Relaxed structures from a DFT study of Co on Ru's site at the I1 stacking fault on (0001) in Ru (P63/mmc)

They can include metastable forms and reference structures, such as a clean host or a free molecule. Learned potentials proposed many of the starting structures, and made any amorphous part.

A guest at one site (CoRu131, net moment 1.5 μB), relaxed in r2SCAN:
132
Lattice="8.1128 -4.6839 0 0 9.3679 0 -1.3521 0.7807 23.4827" pbc="T T T"
Ru 6.78 -3.905 2.108
Ru 2.705 -1.558 2.108
Ru 5.416 -1.566 2.108
Co 1.361 0.775 2.108
Ru 4.054 0.779 2.108
Ru 6.769 0.776 2.108
Ru 0.011 3.107 2.108
Ru 2.71 3.107 2.108
Ru 5.416 3.118 2.108
Ru 1.36 5.46 2.108
Ru 4.065 5.46 2.108
Ru 0.016 7.81 2.108
Ru 4.064 -2.346 4.244
Ru 6.769 -2.347 4.243
Ru 0.022 0.004 4.241
Ru 2.696 0.005 4.241
Ru 5.416 -0.004 4.244
Ru 1.359 2.321 4.241
Ru 4.062 2.337 4.243
Ru 6.767 2.338 4.243
Ru 0.007 4.681 4.244
Ru 2.711 4.68 4.243
Ru 5.415 4.68 4.244
Ru 1.359 7.024 4.243
Ru 6.769 -3.909 6.375
Ru 2.712 -1.563 6.375
Ru 5.415 -1.565 6.374
Ru 1.358 0.777 6.373
Ru 4.062 0.775 6.375
Ru 6.767 0.777 6.376
Ru 0.009 3.118 6.375
Ru 2.709 3.117 6.376
Ru 5.415 3.119 6.373
Ru 1.359 5.461 6.373
Ru 4.063 5.461 6.376
Ru 0.007 7.805 6.376
Ru 4.061 -2.345 8.483
Ru 6.766 -2.345 8.479
Ru 0.005 -0.003 8.485
Ru 2.709 -0.002 8.484
Ru 5.413 -0.003 8.483
Ru 1.357 2.339 8.485
Ru 4.061 2.339 8.479
Ru 6.766 2.339 8.483
Ru 0.005 4.681 8.483
Ru 2.709 4.681 8.483
Ru 5.413 4.681 8.483
Ru 1.357 7.023 8.479
Ru 2.704 -1.56 10.656
Ru 5.41 -1.562 10.654
Ru 1.353 0.78 10.65
Ru 4.055 0.78 10.656
Ru 6.76 0.781 10.653
Ru 0 3.124 10.656
Ru 2.704 3.122 10.658
Ru 5.408 3.123 10.653
Ru 1.351 5.464 10.653
Ru 4.056 5.465 10.653
Ru 6.759 5.464 10.656
Ru 0 7.807 10.658
Ru 5.403 -3.12 12.826
Ru 1.347 -0.778 12.826
Ru 4.052 -0.778 12.825
Ru 6.756 -0.777 12.826
Ru -0.005 1.564 12.829
Ru 2.699 1.565 12.826
Ru 5.404 1.564 12.826
Ru 1.348 3.906 12.825
Ru 4.051 3.906 12.826
Ru 6.756 3.906 12.825
Ru -0.005 6.248 12.826
Ru 2.7 6.248 12.826
Ru 6.754 -3.899 14.932
Ru 2.697 -1.558 14.934
Ru 5.402 -1.557 14.935
Ru 1.345 0.785 14.932
Ru 4.05 0.785 14.934
Ru 6.754 0.785 14.934
Ru -0.007 3.126 14.932
Ru 2.697 3.126 14.935
Ru 5.402 3.126 14.934
Ru 1.346 5.469 14.934
Ru 4.05 5.469 14.934
Ru -0.007 7.811 14.935
Ru 5.402 -3.119 17.066
Ru 1.345 -0.776 17.066
Ru 4.05 -0.777 17.068
Ru 6.755 -0.777 17.066
Ru -0.007 1.565 17.072
Ru 2.697 1.565 17.066
Ru 5.402 1.565 17.069
Ru 1.346 3.907 17.065
Ru 4.049 3.907 17.069
Ru 6.754 3.907 17.065
Ru -0.007 6.25 17.069
Ru 2.698 6.249 17.069
Ru 6.753 -3.899 19.207
Ru 2.696 -1.557 19.208
Ru 5.401 -1.557 19.212
Ru 1.344 0.785 19.207
Ru 4.048 0.786 19.208
Ru 6.753 0.785 19.208
Ru -0.008 3.127 19.207
Ru 2.696 3.127 19.213
Ru 5.401 3.127 19.208
Ru 1.345 5.469 19.208
Ru 4.049 5.469 19.208
Ru -0.008 7.812 19.213
Ru 1.351 -0.777 21.339
Ru 4.054 -0.779 21.34
Ru 6.761 -0.779 21.338
Ru -0.002 1.563 21.34
Ru 2.7 1.56 21.339
Ru 5.407 1.563 21.338
Ru 1.347 3.904 21.338
Ru 4.054 3.904 21.34
Ru 6.758 3.907 21.338
Ru -0.002 6.247 21.34
Ru 2.702 6.246 21.338
Ru 5.408 6.244 21.338
Ru 2.707 -1.563 23.465
Ru 5.412 -1.564 23.465
Ru -1.335 0.788 23.468
Ru 1.339 0.788 23.468
Ru 4.059 0.779 23.465
Ru 0.002 3.104 23.468
Ru 2.705 3.12 23.466
Ru 5.41 3.121 23.465
Ru -1.35 5.464 23.465
Ru 1.355 5.464 23.465
Ru 4.058 5.463 23.465
Ru 0.002 7.807 23.466

A guest at one site (CoRu131, net moment 1.7 μB), relaxed in r2SCAN:
132
Lattice="8.1128 -4.6839 0 0 9.3679 0 -1.3521 0.7807 23.4827" pbc="T T T"
Ru 6.769 -3.908 2.109
Ru 2.711 -1.565 2.109
Ru 5.417 -1.566 2.11
Ru 1.359 0.777 2.115
Ru 4.063 0.777 2.109
Ru 6.768 0.776 2.111
Ru 0.008 3.118 2.109
Ru 2.712 3.118 2.108
Ru 5.415 3.118 2.11
Ru 1.36 5.461 2.11
Ru 4.064 5.46 2.111
Ru 0.008 7.802 2.108
Ru 0.007 -0.004 4.249
Ru 2.711 -0.004 4.249
Ru 1.359 2.338 4.249
Ru 0.007 4.68 4.25
Ru 5.416 4.68 4.25
Ru 4.062 -2.345 4.25
Ru 6.767 -2.346 4.254
Ru 5.414 -0.004 4.25
Ru 4.063 2.338 4.255
Ru 6.767 2.338 4.25
Ru 2.711 4.68 4.25
Ru 1.358 7.022 4.255
Ru 6.771 -3.91 6.384
Ru 2.712 -1.561 6.385
Ru 5.415 -1.565 6.386
Ru 1.359 0.777 6.385
Ru 4.059 0.774 6.385
Ru 6.767 0.777 6.383
Ru 0.011 3.117 6.384
Ru 2.706 3.117 6.384
Ru 5.415 3.119 6.386
Ru 1.359 5.461 6.386
Ru 4.063 5.461 6.383
Ru 0.006 7.808 6.384
Ru 4.062 -2.345 8.487
Ru 6.768 -2.346 8.492
Ru 0.02 0.006 8.503
Ru 2.694 0.006 8.501
Ru 5.414 -0.004 8.487
Ru 1.357 2.322 8.503
Ru 4.059 2.338 8.491
Ru 6.764 2.339 8.487
Ru 0.005 4.682 8.486
Ru 2.709 4.682 8.487
Ru 5.413 4.681 8.486
Ru 1.357 7.026 8.491
Ru 5.409 -1.561 10.656
Co 1.352 0.781 10.656
Ru 4.061 0.781 10.657
Ru 6.76 0.779 10.656
Ru -0.002 3.127 10.656
Ru 2.708 3.129 10.656
Ru 5.409 3.123 10.656
Ru 1.352 5.465 10.656
Ru 4.057 5.466 10.656
Ru 6.756 5.464 10.656
Ru -0.004 7.8 10.656
Ru 2.706 7.802 10.657
Ru 5.403 -3.119 12.826
Ru 1.347 -0.761 12.81
Ru 4.049 -0.777 12.821
Ru 6.755 -0.778 12.826
Ru 0.01 1.555 12.811
Ru 2.685 1.556 12.81
Ru 5.404 1.565 12.827
Ru 1.348 3.904 12.822
Ru 4.053 3.907 12.826
Ru 6.758 3.907 12.822
Ru -0.005 6.247 12.826
Ru 2.699 6.248 12.827
Ru 6.758 -3.897 14.928
Ru 2.694 -1.556 14.929
Ru 5.402 -1.557 14.927
Ru 1.345 0.785 14.928
Ru 4.046 0.787 14.929
Ru 6.754 0.785 14.93
Ru -0.007 3.122 14.928
Ru 2.699 3.122 14.928
Ru 5.403 3.127 14.926
Ru 1.346 5.468 14.926
Ru 4.05 5.468 14.93
Ru -0.002 7.812 14.928
Ru 5.403 -3.119 17.063
Ru 1.345 -0.777 17.064
Ru 4.05 -0.777 17.059
Ru 6.755 -0.777 17.063
Ru -0.007 1.565 17.064
Ru 2.698 1.565 17.064
Ru 5.401 1.565 17.063
Ru 1.346 3.907 17.058
Ru 4.05 3.907 17.063
Ru 6.754 3.907 17.058
Ru -0.006 6.249 17.063
Ru 2.697 6.25 17.063
Ru 6.754 -3.899 19.204
Ru 2.696 -1.557 19.204
Ru 5.401 -1.557 19.203
Ru 1.345 0.785 19.198
Ru 4.048 0.785 19.204
Ru 6.753 0.785 19.202
Ru -0.007 3.127 19.204
Ru 2.697 3.127 19.205
Ru 5.402 3.127 19.202
Ru 1.345 5.468 19.202
Ru 4.049 5.469 19.202
Ru -0.008 7.811 19.205
Ru 5.406 -3.121 21.332
Ru 1.35 -0.78 21.334
Ru 4.054 -0.779 21.333
Ru 6.759 -0.779 21.332
Ru -0.002 1.562 21.335
Ru 2.702 1.563 21.334
Ru 5.406 1.562 21.333
Ru 1.35 3.905 21.332
Ru 4.054 3.905 21.333
Ru 6.759 3.904 21.332
Ru -0.002 6.247 21.333
Ru 2.702 6.247 21.333
Ru 2.706 -1.563 23.463
Ru 5.411 -1.563 23.463
Ru -1.35 0.779 23.461
Ru 1.354 0.78 23.46
Ru 4.059 0.779 23.463
Ru 0.002 3.121 23.461
Ru 2.706 3.121 23.463
Ru 5.411 3.121 23.463
Ru -1.35 5.463 23.462
Ru 1.354 5.463 23.463
Ru 4.059 5.464 23.462
Ru 0.002 7.805 23.463

A guest at one site (CoRu131, net moment 1.6 μB), relaxed in r2SCAN:
132
Lattice="8.1128 -4.6839 0 0 9.3679 0 -1.3521 0.7807 23.4827" pbc="T T T"
Ru 6.769 -3.908 2.116
Ru 2.712 -1.566 2.11
Ru 5.416 -1.566 2.11
Ru 1.359 0.776 2.11
Ru 4.064 0.777 2.116
Ru 6.768 0.776 2.11
Ru 0.007 3.118 2.11
Ru 2.712 3.119 2.11
Ru 5.416 3.118 2.11
Ru 1.361 5.459 2.116
Ru 4.064 5.46 2.11
Ru 0.007 7.802 2.11
Ru 0.009 -0.003 4.25
Ru 2.708 -0.004 4.25
Ru 4.062 2.34 4.25
Ru 2.712 4.678 4.25
Ru 4.062 -2.346 4.251
Ru 6.768 -2.344 4.25
Ru 5.415 -0.004 4.253
Ru 1.359 2.338 4.255
Ru 6.767 2.339 4.251
Ru 0.005 4.678 4.25
Ru 5.415 4.681 4.254
Ru 1.358 7.022 4.254
Ru 6.77 -3.905 6.383
Ru 2.711 -1.564 6.383
Ru 5.415 -1.565 6.383
Ru 1.357 0.795 6.384
Ru 4.059 0.779 6.383
Ru 6.767 0.777 6.383
Ru 0.022 3.11 6.382
Ru 2.695 3.111 6.384
Ru 5.415 3.118 6.383
Ru 1.358 5.458 6.383
Ru 4.062 5.461 6.384
Ru 0.006 7.804 6.384
Ru 4.061 -2.344 8.485
Ru 6.778 -2.347 8.486
Ru 0.008 0.011 8.486
Ru 2.705 0.01 8.487
Ru 5.412 -0.002 8.486
Co 1.356 2.34 8.488
Ru 4.048 2.337 8.487
Ru 6.765 2.339 8.485
Ru 0.013 4.672 8.486
Ru 2.699 4.672 8.486
Ru 5.414 4.682 8.487
Ru 1.357 7.022 8.487
Ru 6.764 -3.902 10.651
Ru 2.705 -1.56 10.654
Ru 5.409 -1.562 10.654
Ru 1.352 0.778 10.657
Ru 4.054 0.782 10.652
Ru 6.762 0.78 10.654
Ru 0.003 3.121 10.655
Ru 2.706 3.125 10.657
Ru 5.408 3.121 10.654
Ru 1.353 5.461 10.651
Ru 4.055 5.465 10.654
Ru -0.001 7.807 10.654
Ru 1.348 -0.772 12.812
Ru 4.054 -0.777 12.825
Ru 6.762 -0.781 12.811
Ru -0.004 1.565 12.824
Ru 2.699 1.565 12.823
Ru 5.405 1.562 12.825
Ru 1.348 3.905 12.824
Ru 4.047 3.903 12.812
Ru 6.754 3.907 12.825
Ru -0.003 6.25 12.825
Ru 2.698 6.249 12.825
Ru 5.403 6.245 12.825
Ru 6.755 -3.899 14.928
Ru 2.697 -1.557 14.93
Ru 5.404 -1.558 14.928
Ru 1.346 0.786 14.931
Ru 4.049 0.785 14.928
Ru 6.756 0.783 14.928
Ru -0.007 3.127 14.932
Ru 2.697 3.125 14.931
Ru 5.401 3.127 14.93
Ru 1.346 5.467 14.928
Ru 4.05 5.468 14.929
Ru -0.006 7.811 14.929
Ru 5.402 -3.119 17.066
Ru 1.345 -0.777 17.062
Ru 4.051 -0.777 17.064
Ru 6.755 -0.777 17.062
Ru -0.007 1.565 17.064
Ru 2.698 1.565 17.066
Ru 5.402 1.564 17.064
Ru 1.345 3.907 17.064
Ru 4.05 3.907 17.062
Ru 6.754 3.907 17.064
Ru -0.006 6.249 17.066
Ru 2.697 6.249 17.064
Ru 6.753 -3.899 19.202
Ru 2.697 -1.557 19.205
Ru 5.401 -1.557 19.204
Ru 1.344 0.785 19.205
Ru 4.049 0.785 19.203
Ru 6.753 0.785 19.204
Ru -0.007 3.127 19.209
Ru 2.697 3.127 19.205
Ru 5.401 3.127 19.205
Ru 1.345 5.469 19.202
Ru 4.049 5.469 19.205
Ru -0.008 7.811 19.205
Ru 5.407 -3.122 21.335
Ru 1.35 -0.779 21.333
Ru 4.054 -0.779 21.335
Ru 6.759 -0.78 21.331
Ru -0.003 1.562 21.333
Ru 2.702 1.562 21.336
Ru 5.406 1.562 21.335
Ru 1.35 3.905 21.333
Ru 4.054 3.904 21.333
Ru 6.758 3.905 21.335
Ru -0.002 6.246 21.335
Ru 2.701 6.247 21.335
Ru 2.707 -1.563 23.464
Ru 5.411 -1.563 23.462
Ru -1.35 0.78 23.461
Ru 1.354 0.78 23.463
Ru 4.058 0.78 23.464
Ru 0.002 3.121 23.468
Ru 2.706 3.121 23.463
Ru 5.411 3.121 23.464
Ru -1.35 5.463 23.462
Ru 1.354 5.463 23.461
Ru 4.059 5.464 23.464
Ru 0.002 7.805 23.464

A guest at one site (CoRu131, net moment 1.4 μB), relaxed in r2SCAN:
132
Lattice="8.1128 -4.6839 0 0 9.3679 0 -1.3521 0.7807 23.4827" pbc="T T T"
Ru 2.713 -1.563 2.114
Ru 5.416 -1.566 2.114
Ru 1.36 0.776 2.115
Ru 4.062 0.774 2.114
Ru 6.769 0.776 2.111
Ru 0.011 3.118 2.114
Ru 2.709 3.118 2.113
Ru 5.416 3.118 2.114
Ru 1.36 5.461 2.114
Ru 4.064 5.46 2.111
Ru 6.77 5.458 2.114
Ru 0.006 7.805 2.113
Ru 4.064 -2.346 4.251
Ru 6.768 -2.346 4.251
Ru 0.022 0.006 4.253
Ru 2.695 0.005 4.254
Ru 5.416 -0.004 4.251
Ru 1.358 2.32 4.253
Ru 4.062 2.338 4.251
Ru 6.767 2.337 4.251
Ru 0.006 4.681 4.251
Ru 2.711 4.681 4.251
Ru 5.414 4.68 4.251
Ru 1.358 7.023 4.251
Ru 6.779 -3.905 6.38
Ru 2.703 -1.557 6.381
Ru 5.415 -1.565 6.38
Co 1.358 0.777 6.377
Ru 4.052 0.779 6.381
Ru 6.768 0.777 6.379
Ru 0.01 3.107 6.38
Ru 2.707 3.107 6.38
Ru 5.415 3.119 6.38
Ru 1.359 5.461 6.38
Ru 4.063 5.461 6.379
Ru 0.015 7.812 6.38
Ru 4.062 -2.345 8.483
Ru 6.765 -2.344 8.482
Ru 0.026 0.009 8.477
Ru 2.688 0.009 8.478
Ru 5.414 -0.004 8.483
Ru 1.357 2.315 8.477
Ru 4.062 2.34 8.482
Ru 6.765 2.339 8.482
Ru 0.005 4.682 8.483
Ru 2.709 4.681 8.482
Ru 5.413 4.681 8.483
Ru 1.357 7.022 8.482
Ru 2.711 -1.554 10.648
Ru 4.054 0.771 10.648
Ru 5.405 -1.559 10.651
Ru 1.353 0.78 10.657
Ru 6.762 0.781 10.653
Ru 0.009 3.128 10.65
Ru 2.696 3.125 10.65
Ru 5.413 3.126 10.651
Ru 1.351 5.459 10.651
Ru 4.057 5.464 10.653
Ru 6.761 5.454 10.65
Ru -0.006 7.813 10.65
Ru 5.405 -3.12 12.822
Ru 4.051 -0.778 12.823
Ru 6.757 -0.778 12.822
Ru -0.007 1.565 12.825
Ru 2.701 1.565 12.824
Ru 5.403 1.564 12.823
Ru 1.348 3.906 12.823
Ru 4.051 3.905 12.823
Ru 6.756 3.906 12.823
Ru -0.004 6.249 12.823
Ru 2.699 6.249 12.823
Ru 1.347 8.588 12.824
Ru 6.754 -3.899 14.931
Ru 2.697 -1.558 14.931
Ru 5.403 -1.558 14.932
Ru 1.345 0.785 14.929
Ru 4.05 0.785 14.931
Ru 6.754 0.785 14.931
Ru -0.007 3.126 14.931
Ru 2.698 3.126 14.932
Ru 5.401 3.126 14.932
Ru 1.345 5.469 14.932
Ru 4.05 5.468 14.931
Ru -0.006 7.81 14.932
Ru 5.402 -3.119 17.064
Ru 1.345 -0.776 17.065
Ru 4.05 -0.777 17.065
Ru 6.754 -0.777 17.064
Ru -0.006 1.565 17.069
Ru 2.697 1.565 17.065
Ru 5.402 1.565 17.065
Ru 1.345 3.908 17.064
Ru 4.05 3.907 17.065
Ru 6.753 3.907 17.064
Ru -0.007 6.249 17.065
Ru 2.698 6.249 17.065
Ru 6.753 -3.899 19.204
Ru 2.696 -1.557 19.206
Ru 5.401 -1.557 19.206
Ru 1.345 0.785 19.204
Ru 4.048 0.785 19.206
Ru 6.753 0.785 19.207
Ru -0.008 3.127 19.204
Ru 2.697 3.127 19.206
Ru 5.401 3.127 19.206
Ru 1.345 5.469 19.206
Ru 4.049 5.469 19.207
Ru -0.007 7.811 19.206
Ru 5.406 -3.122 21.335
Ru 1.35 -0.778 21.335
Ru 4.055 -0.78 21.337
Ru 6.759 -0.779 21.335
Ru -0.002 1.563 21.339
Ru 2.701 1.562 21.335
Ru 5.406 1.563 21.337
Ru 1.35 3.905 21.334
Ru 4.054 3.905 21.337
Ru 6.758 3.905 21.334
Ru -0.002 6.247 21.337
Ru 2.702 6.247 21.337
Ru 2.706 -1.562 23.465
Ru 5.412 -1.563 23.468
Ru -1.35 0.78 23.464
Ru 1.354 0.779 23.464
Ru 4.058 0.78 23.465
Ru 0.002 3.121 23.464
Ru 2.706 3.121 23.468
Ru 5.411 3.121 23.465
Ru -1.35 5.463 23.465
Ru 1.354 5.463 23.465
Ru 4.059 5.464 23.465
Ru 0.002 7.806 23.468

A guest at one site (CoRu131, net moment 1.5 μB), relaxed in r2SCAN:
132
Lattice="8.1128 -4.6839 0 0 9.3679 0 -1.3521 0.7807 23.4827" pbc="T T T"
Ru 6.785 -3.917 2.1
Ru 2.711 -1.565 2.104
Ru 5.416 -1.566 2.104
Ru 1.344 0.767 2.102
Ru 4.065 0.776 2.105
Ru 6.768 0.776 2.104
Ru 0.008 3.117 2.104
Ru 2.712 3.119 2.104
Ru 5.418 3.119 2.104
Ru 1.36 5.459 2.105
Ru 4.064 5.46 2.104
Ru 0.008 7.82 2.102
Ru 4.064 -2.346 4.242
Ru 6.766 -2.349 4.242
Ru 0.007 -0.004 4.241
Ru 2.71 -0.001 4.242
Ru 5.415 -0.004 4.244
Ru 1.36 2.335 4.243
Ru 4.063 2.338 4.241
Ru 6.771 2.338 4.243
Ru 0.007 4.68 4.241
Ru 2.711 4.68 4.244
Ru 5.417 4.683 4.242
Ru 1.356 7.022 4.242
Ru 6.768 -3.907 6.377
Ru 2.711 -1.565 6.374
Ru 5.416 -1.565 6.377
Ru 1.359 0.777 6.377
Ru 4.063 0.776 6.377
Ru 6.767 0.777 6.377
Ru 0.007 3.118 6.373
Ru 2.711 3.119 6.377
Ru 5.416 3.119 6.373
Ru 1.359 5.461 6.377
Ru 4.064 5.46 6.377
Ru 0.007 7.803 6.377
Ru 4.061 -2.345 8.484
Ru 6.766 -2.346 8.485
Ru 0.005 -0.003 8.481
Ru 2.709 -0.002 8.485
Ru 5.413 -0.003 8.484
Ru 1.357 2.339 8.485
Ru 4.062 2.339 8.483
Ru 6.766 2.339 8.485
Ru 0.005 4.681 8.483
Ru 2.709 4.681 8.484
Ru 5.415 4.682 8.485
Ru 1.356 7.023 8.485
Ru 6.76 -3.903 10.662
Ru 2.706 -1.562 10.655
Ru 5.408 -1.563 10.655
Ru 1.353 0.783 10.657
Ru 4.056 0.781 10.655
Ru 6.761 0.783 10.655
Ru 0.002 3.122 10.655
Ru 2.703 3.121 10.655
Ru 5.41 3.122 10.655
Ru 1.352 5.465 10.655
Ru 4.058 5.466 10.655
Ru -0.001 7.804 10.657
Ru 5.404 -3.12 12.826
Ru 1.347 -0.778 12.828
Ru 4.052 -0.778 12.828
Ru 6.756 -0.777 12.828
Ru -0.004 1.564 12.826
Ru 2.699 1.564 12.828
Ru 5.404 1.564 12.828
Ru 1.347 3.906 12.828
Ru 4.051 3.906 12.828
Ru 6.756 3.906 12.826
Ru -0.005 6.248 12.828
Ru 2.7 6.248 12.828
Ru 6.754 -3.899 14.939
Ru 2.697 -1.557 14.936
Ru 5.402 -1.558 14.933
Ru 1.345 0.784 14.934
Ru 4.05 0.784 14.936
Ru 6.754 0.784 14.936
Ru -0.007 3.126 14.933
Ru 2.698 3.127 14.936
Ru 5.402 3.127 14.933
Ru 1.346 5.468 14.936
Ru 4.05 5.468 14.933
Ru -0.007 7.811 14.934
Ru 5.402 -3.119 17.068
Ru 1.345 -0.776 17.073
Ru 4.05 -0.777 17.069
Ru 6.754 -0.778 17.073
Ru -0.006 1.566 17.068
Ru 2.697 1.565 17.069
Ru 5.402 1.565 17.069
Ru 1.345 3.907 17.069
Ru 4.051 3.908 17.073
Ru 6.754 3.907 17.068
Ru -0.007 6.25 17.069
Ru 2.698 6.249 17.069
Ru 6.753 -3.899 19.211
Ru 2.696 -1.557 19.211
Ru 5.4 -1.559 19.21
Ru 1.342 0.787 19.21
Ru 4.049 0.785 19.208
Ru 6.753 0.785 19.211
Ru -0.007 3.124 19.21
Ru 2.697 3.128 19.211
Ru 5.404 3.128 19.21
Ru 1.344 5.469 19.208
Ru 4.05 5.471 19.21
Ru -0.011 7.812 19.21
Ru 5.422 -3.13 21.34
Ru 1.348 -0.778 21.338
Ru 4.053 -0.779 21.337
Ru 6.759 -0.781 21.338
Ru -0.018 1.554 21.341
Ru 2.702 1.563 21.337
Ru 5.406 1.562 21.337
Ru 1.35 3.905 21.337
Ru 4.055 3.905 21.338
Ru 6.758 3.923 21.341
Ru -0.002 6.246 21.337
Ru 2.701 6.247 21.337
Ru 2.706 -1.563 23.462
Ru 5.418 -1.57 23.461
Co -1.351 0.78 23.46
Ru 1.343 0.777 23.462
Ru 4.058 0.78 23.462
Ru -0.006 3.113 23.462
Ru 2.706 3.122 23.462
Ru 5.414 3.133 23.462
Ru -1.35 5.463 23.462
Ru 1.354 5.463 23.462
Ru 4.069 5.461 23.461
Ru -0.002 7.816 23.462
